Relaxed surfaces of La2Ni2I (C2/m)

Miller indices refer to the conventional cell with roughly a = 7.3 Å, b = 4.1 Å, c = 9.2 Å, beta = 109.1°. A slab's termination, or an adsorbate's site, needn't be the most stable one. Unless it was free, the lattice is the bulk crystal's, which may come from another functional.

A (001) slab (2 I, 4 La and 4 Ni atoms), relaxed in r2SCAN+rVV10 with the first 4 atoms held:
10
Lattice="4.085 0 0 2.0425 3.6249 0 0 0 30.5488" pbc="T T F"
I 2.043 0.64 13.991
La 2.043 3.082 16.557
Ni 4.085 1.581 18.335
Ni 2.043 0.338 18.385
La 4.085 2.407 7.931
Ni 2.043 0.981 9.611
Ni 2.043 3.352 9.616
La 4.085 1.833 11.463
La 2.043 2.493 20.3
I 4.085 1.271 22.561

A (11-2) slab (5 I, 10 La and 10 Ni atoms), relaxed in r2SCAN+rVV10:
25
Lattice="4.1607 0 0 1.7098 10.4063 0 0 0 28.5471" pbc="T T F"
La 2.174 2.869 7.973
I 1.855 10.264 7.997
Ni 4.149 4.466 8.263
La 3.941 7.422 8.607
Ni 2.056 5.496 8.843
Ni 2.033 6.767 10.784
La 4.243 4.731 11.042
I 2.196 1.882 11.18
La 1.848 9.469 11.534
Ni 4.114 7.507 11.722
Ni 4.142 8.712 13.769
La 2.238 6.755 13.981
I 4.311 3.866 14.274
La 2.223 0.977 14.566
Ni 2.029 9.427 14.778
Ni 0.347 0.225 16.825
La 4.323 8.67 17.013
I 2.265 5.851 17.367
La 4.378 3.001 17.505
Ni 2.428 0.965 17.763
Ni 2.405 2.236 19.704
La 0.52 0.31 19.94
Ni 4.473 3.266 20.284
La 2.286 4.864 20.574
I 4.315 7.875 20.55

A (11-3) slab (12 I, 24 La and 24 Ni atoms), relaxed in r2SCAN+rVV10:
60
Lattice="8.3214 0 0 -0.2955 12.6961 0 0 0 30.3355" pbc="T T F"
I -0.002 12.13 7.606
La 2.033 9.732 8.831
La 6.281 9.735 8.817
Ni 2.217 6.832 9.221
Ni 6.382 6.851 9.218
La 4.344 5.206 9.331
La 0.177 5.264 9.266
Ni 4.281 7.971 9.492
Ni 0.131 7.998 9.608
I 6.446 2.449 10.038
I 2.293 2.454 10.053
Ni 4.259 9.744 11.013
La -0.068 12.508 11.14
Ni 0.087 9.722 11.164
La 4.082 12.566 11.218
Ni 2.188 10.646 11.821
Ni 6.304 10.659 11.821
La 2.284 7.8 11.853
La 6.41 7.8 11.853
I 0.199 5.083 12.646
I 4.364 5.08 12.674
Ni 2.157 12.323 13.502
Ni 6.344 12.324 13.503
La 2.282 2.412 13.64
La 6.451 2.399 13.636
La 0.232 10.492 14.213
La 4.388 10.496 14.199
Ni 0.364 0.564 14.325
Ni 4.516 0.562 14.318
I 2.308 7.744 15.168
I 6.464 7.749 15.167
Ni 0.381 2.233 16.01
Ni 4.551 2.234 16.017
La 0.218 5 16.123
La 4.384 4.997 16.137
La 2.616 0.397 16.699
La 6.785 0.384 16.695
Ni 2.427 3.169 16.833
Ni 6.615 3.169 16.834
I 0.251 10.41 17.689
I 4.407 10.412 17.662
Ni 2.467 4.834 18.515
Ni 6.583 4.846 18.514
La 2.362 7.693 18.483
La 6.487 7.692 18.483
La 4.689 2.926 19.117
La 0.518 2.984 19.196
Ni 0.363 5.77 19.172
Ni 4.513 5.748 19.323
I 2.621 0.348 20.297
I 6.774 0.342 20.282
Ni 0.319 7.495 20.727
Ni 4.49 7.522 20.843
La 4.428 10.287 21.004
Ni 2.39 8.642 21.117
Ni 6.554 8.66 21.115
La 0.273 10.228 21.07
La 2.491 5.758 21.518
La 6.739 5.76 21.505
I 0.452 3.362 22.73

A (112) slab (6 I, 12 La and 12 Ni atoms), relaxed in r2SCAN+rVV10:
30
Lattice="4.1607 0 0 1.4099 12.2482 0 0 0 29.2033" pbc="T T F"
I 1.615 7.444 8.042
Ni 3.85 1.776 8.189
La 1.665 3.513 8.182
La 1.448 10.929 8.405
Ni 1.779 0.856 8.849
Ni 3.409 11.268 10.364
I 3.752 4.771 10.697
La 3.728 8.259 10.714
La 3.768 1.247 10.876
Ni 1.32 10.424 11.203
Ni 1.402 8.695 12.849
La 3.141 10.894 13.239
I 1.722 2.303 13.411
La 1.707 5.823 13.372
Ni 3.494 7.968 13.721
Ni 3.491 6.33 15.482
La 1.117 8.474 15.831
I 5.262 11.995 15.792
La 3.844 3.404 15.964
Ni 1.422 5.602 16.354
Ni 1.504 3.873 18.001
La 1.807 0.802 18.328
La 3.257 6.039 18.489
I 3.233 9.526 18.506
Ni 3.576 3.03 18.839
Ni 3.796 1.193 20.355
La 1.376 3.369 20.798
Ni 1.725 0.274 21.014
La 5.32 10.785 21.021
I 1.209 6.854 21.161

A (001) slab (4 I, 8 La and 8 Ni atoms), relaxed in r2SCAN+rVV10:
20
Lattice="4.1607 0 0 0.15 7.1179 0 0 0 33.1149" pbc="T T F"
I 4.069 0.192 7.966
La 1.994 1.32 10.365
La 4.107 5.015 10.429
Ni 1.823 3.502 12.144
Ni 3.922 2.335 12.183
Ni 1.923 5.871 12.162
Ni 3.993 7.084 12.264
La 1.61 0.873 14.005
La 3.767 4.417 13.993
I 1.71 5.648 16.549
I 3.715 2.097 16.566
La 1.658 3.329 19.122
La 3.815 6.873 19.11
Ni 1.432 0.662 20.851
Ni 1.503 5.411 20.932
Ni 3.502 1.875 20.953
Ni 3.602 4.244 20.971
La 1.318 2.731 22.685
La 3.431 6.426 22.75
I 1.206 0.436 25.149

A (110) slab (5 I, 10 La and 10 Ni atoms), relaxed in r2SCAN+rVV10:
25
Lattice="4.1607 0 0 1.5598 8.8595 0 0 0 32.8939" pbc="T T F"
La 1.974 5.028 8.009
Ni 4.057 3.773 9.039
I 3.85 7.702 9.12
Ni 1.995 3.364 10.088
La 4.261 1.433 10.553
La 3.944 5.014 11.611
Ni 2.008 3.027 12.376
I 1.792 7.502 12.835
Ni 4.106 2.963 13.499
La 2.255 1.05 14.247
La 1.828 4.608 15.105
Ni 4.115 2.713 15.858
I 3.865 7.093 16.447
Ni 2.055 2.614 17.036
La 0.182 0.719 17.789
La 3.915 4.277 18.647
Ni 2.064 2.364 19.395
I 1.778 6.684 20.059
Ni 4.163 2.301 20.517
La 2.226 0.313 21.283
La 1.91 3.894 22.341
Ni 4.175 1.963 22.806
I 3.88 6.485 23.774
Ni 2.113 1.554 23.855
La 4.196 0.299 24.885

A (311) slab (6 I, 12 La and 12 Ni atoms), relaxed in r2SCAN+rVV10:
30
Lattice="7.1195 0 0 1.9959 9.8974 0 0 0 26.0423" pbc="T T F"
La 1.191 1.421 8.043
I 2.06 8.149 8.224
Ni 6.105 3.054 8.529
Ni 3.736 3.089 8.569
La 1.151 4.764 9.095
La 4.798 0.404 9.689
I 5.719 7.055 10.138
Ni 2.43 2.129 10.244
Ni 7.071 2.102 10.429
La 4.718 3.858 10.849
La 3.233 9.237 11.453
Ni 5.886 1.005 12.124
Ni 3.519 1.103 12.109
I 2.169 6.006 12.056
La 1.164 2.774 12.768
La 6.782 8.227 13.275
Ni 2.431 0.001 13.933
Ni 0.064 0.099 13.918
I 5.777 4.996 13.986
La 4.713 1.764 14.59
La 3.228 7.144 15.193
Ni 7.994 8.899 15.613
Ni 5.516 8.872 15.798
I 2.227 3.946 15.904
La 1.152 0.7 16.353
La 6.795 6.238 16.948
Ni 1.841 7.948 17.514
Ni 4.21 7.913 17.473
I 5.886 2.852 17.818
La 6.755 9.581 17.999

A (20-3) slab (6 I, 12 La and 12 Ni atoms), relaxed in r2SCAN+rVV10:
30
Lattice="4.085 0 0 -2.0425 11.7721 0 0 0 30.0484" pbc="T T F"
I 2.043 2.582 8.122
La 2.043 6.118 8.268
Ni 2.043 9.013 8.345
La 0 10.68 8.374
Ni 0 7.932 8.888
Ni 0 6.273 10.539
La 0 3.529 10.801
I 0 0.033 10.947
La 2.043 8.262 11.183
Ni 2.043 5.46 11.45
Ni 2.043 3.837 13.176
La 2.043 1.11 13.586
I 0 9.359 13.723
La 0 5.76 13.752
Ni 0 3.044 14.143
Ni 0 1.44 15.905
I 2.043 6.898 16.326
La 2.043 10.497 16.296
La 2.043 3.374 16.462
Ni 2.043 0.647 16.873
Ni 0 10.797 18.599
La 0 7.994 18.866
I 0 4.451 19.101
La 0 0.955 19.248
Ni 2.043 9.983 19.51
Ni 2.043 8.324 21.161
La 2.043 5.576 21.675
Ni 0 7.244 21.704
La 0 10.138 21.781
I 2.043 1.902 21.926

A (20-1) slab (4 I, 8 La and 8 Ni atoms), relaxed in r2SCAN+rVV10:
20
Lattice="4.085 0 0 2.0425 8.7608 0 0 0 29.2181" pbc="T T F"
La 2.043 5.825 7.824
Ni 4.085 4.55 8.839
I 4.085 8.444 8.977
Ni 2.043 4.141 9.933
La 4.085 2.23 10.42
La 4.085 5.81 11.478
Ni 2.043 3.847 12.228
I 2.043 8.276 12.755
Ni 4.085 3.813 13.428
La 2.043 1.937 14.155
La 2.043 5.501 15.063
Ni 4.085 3.624 15.79
I 4.085 7.923 16.463
Ni 2.043 3.59 16.99
La 4.085 1.628 17.74
La 4.085 5.208 18.798
Ni 2.043 3.296 19.285
I 2.043 7.755 20.241
Ni 4.085 2.888 20.379
La 2.043 1.612 21.395

A (201) slab (5 I, 10 La and 10 Ni atoms), relaxed in r2SCAN+rVV10:
25
Lattice="4.085 0 0 2.0425 10.9562 0 0 0 28.4142" pbc="T T F"
La 2.043 7.478 8.037
I 4.085 4.341 8.224
Ni 4.085 9.225 8.195
La 2.043 1.494 8.981
Ni 2.043 10.134 9.016
Ni 4.085 0.697 10.839
La 4.085 9.379 10.9
I 2.043 6.539 11.257
Ni 2.043 1.51 11.797
La 4.085 3.764 11.809
La 4.085 0.626 13.666
Ni 2.043 2.907 13.724
I 4.085 8.748 14.207
Ni 4.085 3.633 14.69
La 2.043 5.913 14.749
La 2.043 2.776 16.605
Ni 4.085 5.03 16.617
I 0 0.001 17.157
La 4.085 8.117 17.514
Ni 2.043 5.842 17.575
La 4.085 5.046 19.433
Ni 2.043 7.362 19.398
I 2.043 2.198 20.19
Ni 4.085 8.271 20.219
La 2.043 10.018 20.377

A (101) slab (12 I, 24 La and 24 Ni atoms), relaxed in r2SCAN+rVV10:
60
Lattice="8.1701 0 0 0 13.4573 0 0 0 29.7611" pbc="T T F"
I 0 12.996 7.724
Ni 2.018 7.36 8.961
Ni 6.152 7.36 8.961
La 1.966 10.601 9.018
La 6.204 10.601 9.018
La 0 5.619 9.138
La 4.085 5.628 9.158
Ni 0 8.495 9.53
Ni 4.085 8.397 9.574
I 2.051 2.792 9.98
I 6.119 2.792 9.98
Ni 4.085 10.334 10.972
Ni 0 10.346 11.069
La 0 0.156 11.214
La 4.085 0.184 11.296
La 2.047 8.117 11.56
La 6.123 8.117 11.56
Ni 2.071 11.384 11.737
Ni 6.099 11.384 11.737
I 0 5.463 12.499
I 4.085 5.458 12.523
Ni 2.032 13.201 13.278
Ni 6.138 13.201 13.278
La 2.039 2.899 13.66
La 6.131 2.899 13.66
La 0 10.924 13.725
La 4.085 10.92 13.721
Ni 0 0.672 14.071
Ni 4.085 0.682 14.052
I 2.041 8.271 14.881
I 6.129 8.271 14.881
Ni 0 2.412 15.69
Ni 4.085 2.403 15.709
La 0 5.617 16.036
La 4.085 5.621 16.04
La 2.039 0.185 16.101
La 6.131 0.185 16.101
Ni 2.032 3.341 16.483
Ni 6.138 3.341 16.483
I 4.085 11.084 17.238
I 0 11.079 17.262
Ni 2.071 5.157 18.024
Ni 6.099 5.157 18.024
La 2.047 8.424 18.201
La 6.123 8.424 18.201
La 0 2.928 18.547
La 4.085 2.9 18.465
Ni 0 6.196 18.692
Ni 4.085 6.208 18.789
I 2.051 0.292 19.781
I 6.119 0.292 19.781
Ni 0 8.047 20.231
Ni 4.085 8.145 20.187
La 0 10.923 20.623
La 4.085 10.914 20.603
La 1.966 5.94 20.743
La 6.204 5.94 20.743
Ni 2.018 9.182 20.8
Ni 6.152 9.182 20.8
I 0 3.546 22.037
